Relaxed structures from a DFT study of an N vacancy near the interface of Si3N4 on the polar faces of Al0.25Ga0.75N

They can include metastable forms and reference structures, such as a clean host or a free molecule. Learned potentials proposed many of the starting structures, and made any amorphous part.

A periodic cell (Al40Ga110H42N291Si100, charge -1), relaxed in HSE06:
583
Lattice="11.0371 11.4701 0 -11.9201 11.4701 0 -0.3003 -0.2072 23.7841" pbc="T T T"
H -4.138 10.336 0.012
H 7.215 10.392 0.087
N 0.046 6.639 0.52
N -1.708 12.681 0.47
N 9.765 12.679 0.51
N -0.41 18.111 0.527
N -2.3 4.436 0.688
N -2.759 15.887 0.666
N -5.83 16.514 0.746
N 0.742 3.525 0.849
N -0.893 9.706 0.841
N -7.167 11.066 0.779
N -4.931 13.46 0.805
N 6.588 13.474 0.826
N -8.098 14.18 0.841
N 5.63 16.501 0.759
N -1.351 21.16 0.839
N -3.162 7.39 0.914
N -6.228 8.046 0.918
N 5.249 8.07 0.943
N 3.411 14.204 0.862
N 0.304 15.019 0.866
N -3.616 18.861 0.926
N 1.684 20.373 0.852
N 3.1 5.813 0.976
N 2.139 8.934 0.994
N -3.993 10.434 1.004
N 4.417 11.185 0.982
N -10.28 11.887 0.975
N 1.228 11.916 1.019
N 2.657 17.285 0.96
N 7.489 10.445 1.057
Ga -3.175 13.971 1.235
Ga 1.829 7.141 1.326
Ga -1.308 7.88 1.323
Al -2.205 10.979 1.322
Al 9.265 10.978 1.346
Ga 8.331 14.002 1.272
Ga -1.785 19.339 1.338
Al 0.416 1.687 1.375
Ga -0.505 4.912 1.393
Ga -3.646 5.596 1.434
Al 4.76 6.295 1.449
Al 0.905 10.177 1.434
Ga -5.373 11.75 1.416
Ga -8.551 12.362 1.445
Al -0.024 13.157 1.375
Ga -6.238 14.677 1.384
Ga 5.267 14.667 1.425
Ga -0.989 16.356 1.4
Ga -4.095 17.058 1.433
Ga 1.339 18.525 1.374
Al 0.401 21.663 1.435
Ga 2.575 4.112 1.457
Ga -4.478 8.646 1.538
Ga -7.574 9.328 1.505
Ga 3.857 9.352 1.523
Ga 2.942 12.383 1.526
Ga 2.138 15.578 1.476
Al 4.317 17.749 1.461
Ga 6.98 8.65 1.564
Ga 6.162 11.796 1.554
N -2.255 10.953 3.24
N -3.129 13.995 3.25
N 0.364 1.761 3.286
N -2.673 2.532 3.276
N -0.513 4.857 3.308
N -1.372 7.854 3.289
N 9.243 10.944 3.26
N -0.09 13.25 3.29
N -6.258 14.801 3.349
N -0.963 16.332 3.313
N -1.813 19.32 3.299
N 0.424 21.548 3.34
N 2.578 4.053 3.406
N -3.656 5.561 3.36
N -6.654 6.338 3.378
N 4.835 6.34 3.377
N 1.735 7.098 3.401
N -4.529 8.624 3.447
N -7.58 9.324 3.427
N 0.842 10.121 3.38
N -5.392 11.681 3.366
N -8.422 12.425 3.389
N 5.23 14.804 3.378
N 2.136 15.539 3.42
N -4.092 17.026 3.36
N 1.29 18.588 3.373
N 6.964 8.625 3.474
N 3.936 9.348 3.482
N 6.128 11.709 3.472
N 3.059 12.452 3.455
Ga -2.267 4.308 3.949
Al 3.041 5.838 3.906
Al 2.144 8.866 3.939
Ga -0.928 9.664 3.932
Ga -10.228 11.921 3.919
Ga 1.237 11.933 3.937
Ga -1.824 12.723 3.945
Ga -4.923 13.492 3.916
Ga -2.723 15.764 3.95
Al 2.599 17.31 3.929
Ga -1.367 21.12 3.943
Ga -1.372 1.251 3.956
Ga 0.806 3.534 3.96
Ga -0.02 6.622 3.985
Ga -3.138 7.357 3.965
Al -6.257 8.087 4.013
Al 5.224 8.091 4.027
Ga -4.021 10.446 3.965
Ga 7.475 10.436 4.007
Ga -7.128 11.148 4.033
Ga 6.577 13.516 3.978
Ga -8.014 14.232 3.981
Ga 3.468 14.246 4.018
Ga 0.357 15.006 3.972
Al -5.832 16.535 3.968
Al 5.651 16.541 3.98
Ga -0.477 18.086 3.998
Ga -3.586 18.815 3.981
Al 1.7 20.327 4.002
Ga 4.361 11.153 4.066
N 3.01 5.837 5.844
N -1.38 1.229 5.907
N 0.775 3.546 5.916
N -2.228 4.307 5.9
N -5.372 5.053 5.863
N -0.038 6.561 5.941
N -3.146 7.367 5.904
N -6.285 8.136 5.892
N 5.208 8.125 5.91
N -9.314 8.854 5.902
N 2.167 8.859 5.883
N -0.95 9.658 5.887
N -4.055 10.462 5.918
N -10.224 11.93 5.893
N 1.253 11.948 5.914
N -1.824 12.705 5.9
N -4.93 13.431 5.895
N 6.553 13.447 5.938
N -8.02 14.219 5.925
N 0.332 15.025 5.929
N -2.667 15.773 5.902
N -5.804 16.511 5.855
N 2.556 17.323 5.855
N -0.472 18.033 5.948
N -3.576 18.828 5.919
N -1.381 21.121 5.894
N 7.435 10.454 5.953
N -7.107 11.131 5.984
N 4.377 11.144 6.017
N 3.457 14.239 5.955
Ga -2.708 2.508 6.522
Ga 2.572 4.053 6.507
Al -0.494 4.806 6.51
Ga -3.602 5.568 6.489
Ga -6.705 6.329 6.512
Ga 4.778 6.316 6.505
Al 1.727 7.1 6.454
Ga -1.365 7.88 6.519
Ga 6.985 8.641 6.513
Ga -4.5 8.652 6.495
Al -7.584 9.369 6.519
Al 3.895 9.366 6.504
Ga 0.838 10.147 6.525
Ga -2.266 10.921 6.541
Al -5.37 11.688 6.525
Al 6.114 11.688 6.544
Ga -3.159 13.973 6.511
Ga -6.248 14.731 6.524
Ga 5.229 14.742 6.548
Ga 2.124 15.531 6.528
Al -0.94 16.277 6.528
Ga -4.045 17.029 6.499
Al 1.277 18.57 6.495
Ga -1.807 19.344 6.544
Ga 0.39 1.741 6.552
Ga -10.645 10.148 6.55
Ga 9.219 10.917 6.558
Ga -8.464 12.436 6.555
Ga 3.013 12.442 6.569
Ga -0.057 13.214 6.562
N -0.492 4.781 8.404
N -3.655 5.557 8.423
N 1.726 7.085 8.352
N -4.536 8.631 8.439
N -7.562 9.333 8.409
N 3.93 9.327 8.401
N -5.383 11.688 8.43
N 6.103 11.685 8.448
N -0.933 16.264 8.425
N -4.092 17.023 8.437
N 1.277 18.57 8.384
N 0.416 1.694 8.521
N -2.721 2.5 8.461
N 2.609 3.998 8.469
N -6.657 6.322 8.471
N 4.832 6.306 8.464
N -1.379 7.913 8.46
N 6.957 8.622 8.454
N -10.636 10.187 8.522
N 0.847 10.191 8.507
N -2.268 10.917 8.494
N 9.214 10.909 8.508
N -8.498 12.467 8.517
N 2.984 12.475 8.534
N -0.025 13.173 8.535
N -3.161 13.974 8.457
N -6.287 14.752 8.486
N 5.188 14.758 8.501
N 2.164 15.483 8.488
N -1.817 19.379 8.487
Ga -2.283 4.312 9.013
Al -5.374 5.039 9.039
Ga -0.044 6.598 8.984
Ga -3.167 7.364 9
Al -6.259 8.098 9.015
Al 5.23 8.082 9.005
Ga -2.725 15.781 9.035
Al -5.812 16.5 9.049
Ga -0.484 18.073 9.036
Ga -3.607 18.824 9.031
Ga -1.39 1.231 9.104
Ga 0.84 3.51 9.112
Ga 3.024 5.808 9.059
Ga 2.156 8.848 9.066
Ga -9.328 8.86 9.111
Ga -4.051 10.412 9.077
Ga 7.428 10.402 9.092
Ga -7.168 11.136 9.057
Ga 4.314 11.131 9.051
Ga -1.832 12.705 9.107
Ga -4.938 13.468 9.085
Ga 6.537 13.468 9.091
Al -8.023 14.224 9.087
Al 3.452 14.231 9.1
Ga 0.395 14.987 9.13
Ga 2.574 17.291 9.082
Ga -0.914 9.691 9.174
Al -10.203 11.921 9.157
Al 1.278 11.919 9.159
Ga -1.361 21.159 9.201
N -2.298 4.308 10.933
N -5.36 5.008 10.928
N -0.042 6.623 10.902
N -3.146 7.382 10.907
N -6.276 8.099 10.901
N 5.227 8.072 10.884
N -5.789 16.463 10.945
N -3.581 18.84 10.942
N -1.419 1.283 11.045
N 2.966 5.824 11.005
N 2.185 8.778 11.024
N -4.049 10.413 11.04
N -7.214 11.05 10.998
N 4.269 11.043 10.996
N -8.018 14.225 10.984
N 3.454 14.239 11
N -2.729 15.781 10.961
N 2.513 17.32 11.025
N -0.468 18.109 10.962
N 0.805 3.48 11.108
N -9.309 8.809 11.081
N 7.427 10.399 11.057
N -10.238 11.914 11.074
N 1.253 11.912 11.088
N -1.848 12.758 11.052
N -4.879 13.446 11.056
N 6.585 13.446 11.064
N 0.37 14.964 11.126
N -0.913 9.744 11.194
N -1.369 21.217 11.223
Ga -0.523 4.853 11.496
Ga -6.703 6.288 11.52
Ga 4.781 6.276 11.539
Ga -4.501 8.598 11.546
Al 3.934 9.247 11.547
Ga -0.958 16.332 11.534
Al 0.345 1.692 11.63
Al -2.699 2.572 11.553
Ga -3.626 5.62 11.556
Al 1.648 7.044 11.595
Ga -1.385 7.89 11.578
Ga 6.976 8.582 11.581
Al -7.561 9.273 11.592
Ga -5.456 11.638 11.589
Ga 6.023 11.626 11.594
Al -0.083 13.168 11.64
Al -3.13 14.042 11.575
Ga -6.253 14.689 11.606
Ga 5.222 14.71 11.609
Ga -4.064 17.083 11.607
Ga -1.834 19.365 11.624
Ga 2.589 4.044 11.745
Ga -2.34 11.014 11.741
Ga -8.453 12.434 11.697
Ga 3.04 12.431 11.69
Al 1.219 18.545 11.68
Ga 0.967 10.086 11.835
Ga 9.124 11.019 11.757
Ga 2.15 15.534 11.757
Ga -10.545 10.121 11.871
H 0.228 1.435 13.203
H -0.184 12.976 13.221
H -8.266 12.576 13.275
H 3.326 12.618 13.277
N -2.526 2.934 13.352
N -0.709 5.175 13.417
N -6.484 6.142 13.409
N 5 6.103 13.434
N 1.355 7.089 13.45
N -4.514 8.284 13.431
N -5.824 11.507 13.424
N 5.658 11.497 13.435
N -2.961 14.401 13.379
N -3.43 5.756 13.469
N -1.509 7.787 13.467
N 6.972 8.273 13.474
N -7.443 8.71 13.549
N 4.094 8.682 13.455
N -1.126 16.663 13.467
N -3.844 17.226 13.534
N -1.951 19.278 13.52
N 2.919 4.219 13.622
N 2.473 15.795 13.63
N 0.931 18.634 13.554
N 1.662 9.746 13.733
N -6.356 14.596 13.726
N 5.116 14.654 13.718
H -0.053 4.501 13.842
N -9.929 9.842 13.83
N -2.892 11.451 13.794
N 8.564 11.469 13.817
Si -2.346 4.557 13.894
H -7.242 9.645 13.938
H 4.232 9.621 13.855
H -5.393 14.875 13.943
H 6.081 14.928 13.93
Si -2.764 16.016 13.946
H -0.458 15.999 13.88
Si -3.107 7.397 13.98
Si -6.009 7.641 14.021
Si -3.545 18.881 14.047
Si -0.236 6.804 14.075
Si 5.472 7.617 14.073
Si -7.401 16.097 14.145
Si -0.674 18.309 14.127
Si 2.446 8.205 14.166
Si 4.068 16.182 14.161
H 0.372 2.58 14.256
H -2.148 10.946 14.33
H 0.038 14.101 14.28
Si 1.919 19.828 14.315
H 9.308 10.988 14.373
Si 5.173 12.862 14.414
Si -4.517 11.189 14.476
Si 6.946 11.22 14.519
Si -6.278 12.835 14.469
Si 8.402 13.198 14.539
Si -3.047 13.173 14.556
N 0.491 3.331 14.942
N 0.137 14.827 15
Si 2.11 3.84 15.085
Si 0.987 10.465 15.059
Si -10.593 10.614 15.133
N -4.628 12.856 15.144
N 6.818 12.906 15.128
Si 1.727 15.408 15.106
N 1.169 12.153 15.347
N -0.732 10.573 15.431
N -10.388 12.281 15.418
N -1.259 22.138 15.546
N -2.315 4.297 15.558
N -2.696 15.724 15.606
N 3.064 7.541 15.658
N -5.817 7.668 15.733
N -3.05 7.83 15.684
N -1.76 13.244 15.73
N 2.929 14.251 15.658
N -1.412 1.813 15.762
N 4.591 4.923 15.845
N -0.425 6.737 15.82
N 5.682 7.773 15.789
N -4.904 10.181 15.772
N -7.259 11.977 15.764
N 4.247 12.041 15.763
N -8.611 14.262 15.78
N -3.481 19.361 15.757
N 6.608 10.295 15.903
N 4.189 16.405 15.881
N -0.853 18.251 15.877
Si -0.907 3.433 15.987
N -8.699 8.046 16.007
Si -1.273 14.869 16.021
Si -0.107 0.821 16.149
Si -0.478 12.182 16.065
Si 2.605 12.683 16.084
H -2.48 5.08 16.173
N 1.817 5.155 16.185
Si -8.884 12.68 16.177
H -2.857 16.5 16.234
Si -4.461 8.589 16.272
N 1.481 16.709 16.283
Si 3.274 5.968 16.377
Si 7.02 8.659 16.353
N 1.316 9.638 16.572
Si -1.688 7.556 16.693
Si -7.128 7.94 16.731
H 6.174 13.772 16.684
Si 4.128 14.905 16.709
Si 4.312 8.019 16.776
N -10.232 10.016 16.77
Si -6.227 10.877 16.753
Si 5.198 10.944 16.786
Si -2.135 19.047 16.77
H -5.621 13.649 16.927
Si -7.52 15 16.89
Si 0.421 5.699 16.998
Si -0.29 10.078 17.044
Si 0.017 17.207 17.013
Si 2.973 16.88 17.069
Si -0.844 21.683 17.169
N 4.109 9.652 17.255
N -0.47 4.153 17.442
Si -8.99 9.169 17.447
N -7.261 9.588 17.353
N 5.478 14.139 17.351
N -0.844 15.659 17.457
N -6.345 13.932 17.589
H -4.675 6.093 17.657
N -1.225 8.89 17.699
N 2.174 12.838 17.727
H -5.109 17.505 17.691
N 3.956 6.644 17.835
N -0.505 11.686 17.765
N -9.318 12.809 17.823
N -1.668 20.396 17.797
N -0.179 0.338 17.88
N -2.07 6.43 17.909
Si 2.446 9.652 17.864
N -4.42 8.786 17.987
N -5.128 11.614 17.998
N 3.154 15.449 18.043
N -2.522 17.873 17.953
N 3.597 18.186 17.954
N 6.967 8.852 18.071
N 3.42 4.061 18.186
N 6.059 11.664 18.245
H 1.802 11.996 18.165
H -9.926 12.092 18.189
H -3.029 13.531 18.329
N 0.582 6.687 18.408
N 0.142 18.21 18.441
Si -3.541 6.039 18.596
Si -4.133 10.395 18.701
Si -3.999 17.432 18.66
Si 7.223 10.43 18.824
Si 5.529 13.24 18.804
Si 2.385 14.134 18.775
Si -1.477 3.883 18.87
N -2.184 13.627 18.888
Si -9.272 14.167 18.856
Si -1.849 15.326 18.887
N -1.904 2.212 19.032
Si -6.077 12.75 18.976
Si 3.947 5.448 19.143
N -3.143 4.493 19.184
Si -0.906 6.512 19.218
N -9.387 8.845 19.183
Si -1.468 12.094 19.21
N -3.559 15.851 19.182
Si -1.357 17.946 19.246
N 2.173 8.617 19.267
N -2.513 10.683 19.276
N 8.89 10.702 19.345
Si 9.877 12.16 19.292
Si -1.377 9.302 19.375
H 8.233 13.694 19.506
Si -1.886 20.762 19.487
Si -4.98 8.149 19.554
Si 6.409 8.082 19.628
N 3.815 13.467 19.701
Si 3.817 17.788 19.676
N 1.227 2.933 19.832
Si 1.643 7.119 19.79
Si 1.77 10.272 19.81
N -6.99 11.378 19.788
Si 1.137 18.748 19.776
N -0.612 4.949 19.909
N 1.157 14.539 19.927
N -6.515 16.17 19.926
N -0.94 16.388 19.919
N -8.134 13.71 20.035
N 4.95 16.39 20.048
N 2.439 5.607 20.071
N -3.994 6.86 20.075
N -1.587 7.808 20.137
N -6.584 7.941 20.115
N -4.846 9.779 20.148
N 0.023 9.99 20.114
N 2.126 17.366 20.124
N -4.433 18.312 20.088
N 6.119 14.095 20.182
Si -4.833 15.435 20.245
N -2.042 19.222 20.165
Si -4.371 4.275 20.32
N 4.886 7.904 20.26
N 6.599 9.801 20.269
N 3.677 10.517 20.321
N -5.484 13.822 20.253
Si 1.027 4.563 20.447
Si -9.806 10.039 20.43
N -9.831 11.751 20.387
N -0.525 21.349 20.418
N 1.694 11.918 20.452
Si 0.762 16.151 20.484
Si -6.709 9.752 20.639
Si 4.539 14.79 20.606
Si -8.193 12.136 20.676
Si 3.341 12.074 20.741
Si -6.982 14.688 20.677
Si 4.892 9.48 20.819
H -0.29 10.665 20.809
Si 1.079 1.554 20.939
N -0.539 0.888 21.049
N -0.924 12.46 20.971
Si 0.69 13.125 20.966
H -0.874 22.157 20.951
Si -2.776 7.394 21.298
H 0.305 8.226 21.311
Si -3.247 18.819 21.311
H -0.34 19.674 21.321
N 0.7 7.289 21.354
N 0.232 18.832 21.385
N -8.356 9.878 21.516
Si -4.223 10.101 21.753
Si 7.27 10.077 21.849
N -3.532 11.743 22.007
N -4.581 15.753 21.992
N -4.164 4.42 22.062
N 7.907 11.736 22.107
N 0.711 4.791 22.166
N -1.945 6.044 22.198
N -3.303 8.742 22.156
N 8.212 8.718 22.183
N -5.957 10.149 22.239
H -4.347 12.329 22.209
N 4.042 15.048 22.217
N 0.35 16.308 22.189
N -2.38 17.479 22.194
H 5.441 6.099 22.3
N -7.888 12.377 22.348
N -7.382 15.048 22.299
Si -1.685 1.243 22.429
N 1.637 2.271 22.415
N -1.415 3.021 22.404
H -6.167 6.119 22.394
N 5.522 10.083 22.397
N 3.703 12.394 22.367
Si -2.095 12.728 22.361
N -1.801 14.513 22.393
Si -0.167 6.239 22.482
H 7.129 12.249 22.538
N 1.222 13.774 22.472
Si -0.62 17.704 22.491
Si -2.53 4.432 22.705
Si -2.977 15.861 22.671
H 3.03 9.876 22.765
Si -7.435 10.807 22.815
Si -6.162 16.212 22.771
Si 5.269 16.228 22.796
Si 0.34 3.334 22.912
Si 2.97 13.844 22.945
Si -8.522 13.857 22.908
Si -0.073 14.843 22.932
Si 4.114 10.837 23.052
H -1.192 9.489 23.603
H 1.451 20.16 23.617
H -1.699 20.94 23.601
H -3.513 7.345 23.688
H -6.503 7.893 23.684
H 4.96 7.926 23.709
H -3.973 18.832 23.703
